Relaxed structures: bilayer BiS2

The layers stand free in vacuum.

One layer alone (2 Bi and 4 S atoms), relaxed in r2SCAN+rVV10:
6
Lattice="4.0183 0 0 -2.0092 7.788 0 0 0 22.68" pbc="T T F"
S 0 2.878 12.189
S 0 7.605 12.96
Bi 2.009 4.584 13.193
Bi 0 1.393 14.248
S 0 6.162 14.481
S 2.009 3.1 15.252
